Relaxed crystal structures

Cu3Co3O8 (R-3m), relaxed in r2SCAN+U:
{"group": "R-3m", "cell": {"a": 5.808, "c": 14.212}, "sites": [["Co", "6c", 0, 0, 0.1258], ["Co", "3b", 0, 0, 0.5], ["Cu", "9e", 0.5, 0, 0], ["O", "6c", 0, 0, 0.2608], ["O", "18h", 0.1835, 0.8165, 0.083]]}

CoO2 (P-62c), relaxed in r2SCAN+U:
{"group": "P-62c", "cell": {"a": 7.392, "c": 5.817}, "sites": [["Co", "6h", 0.385, 0.1172, 0.25], ["O", "6h", 0.908, 0.5183, 0.25], ["O", "6g", 0.2421, 0, 0]]}

Cu3CoO6 (R3), relaxed in r2SCAN+U:
{"group": "R3", "cell": {"a": 4.896, "c": 13.271}, "sites": [["Co", "3a", 0, 0, 0.345], ["Cu", "3a", 0, 0, 0.149], ["Cu", "3a", 0, 0, 0.6527], ["Cu", "3a", 0, 0, 0.8507], ["O", "9b", 0.2964, -0.0016, 0.2507], ["O", "9b", 0.694, 0.0089, 0.7478]]}

CuCoO3 (P1), relaxed in r2SCAN+U:
{"group": "P1", "cell": {"a": 5.218, "b": 4.858, "c": 7.12, "alpha": 90, "beta": 84.43, "gamma": 90.03}, "sites": [["Cu", "1a", 0.197, 0, 0.0985], ["Cu", "1a", 0.1894, -0.0011, 0.595], ["Cu", "1a", 0.2906, 0.5007, 0.8933], ["Cu", "1a", 0.7937, -0.0001, 0.3956], ["Co", "1a", 0.8031, 0.0015, 0.9009], ["Co", "1a", 0.684, 0.5005, 0.0896], ["Co", "1a", 0.6903, 0.5003, 0.5925], ["Co", "1a", 0.3034, 0.4988, 0.3994], ["O", "1a", -0.0173, 0.3043, -0.0029], ["O", "1a", 0.1421, 0.8552, 0.8461], ["O", "1a", 0.8366, 0.8416, 0.1422], ["O", "1a", 0.5037, 0.1961, -0.0052], ["O", "1a", 0.3458, 0.6451, 0.1526], ["O", "1a", 0.6528, 0.6555, 0.8428], ["O", "1a", -0.0043, 0.6846, 0.4952], ["O", "1a", 0.8363, 0.1576, 0.6533], ["O", "1a", 0.1518, 0.1591, 0.3449], ["O", "1a", 0.4954, 0.7929, 0.4965], ["O", "1a", 0.6438, 0.3563, 0.3428], ["O", "1a", 0.3499, 0.3527, 0.642]]}

Cu3CoO6 (R-3), relaxed in r2SCAN+U:
{"group": "R-3", "cell": {"a": 4.975, "c": 13.486}, "sites": [["Co", "3b", 0, 0, 0.5], ["Cu", "3a", 0, 0, 0], ["Cu", "6c", 0, 0, 0.3112], ["O", "18f", 0.3086, 0.0163, 0.4103]]}

Cu2CoO4 (R3m), relaxed in r2SCAN+U:
{"group": "R3m", "cell": {"a": 5.827, "c": 14.082}, "sites": [["Cu", "3a", 0, 0, 0.125], ["Co", "3a", 0, 0, 0.8749], ["Co", "3a", 0, 0, 0.4994], ["Cu", "9b", 0.4995, 0.5005, -0.0004], ["O", "3a", 0, 0, 0.2582], ["O", "3a", 0, 0, 0.7381], ["O", "9b", 0.1842, 0.8158, 0.0827], ["O", "9b", 0.8157, 0.1843, 0.9164]]}
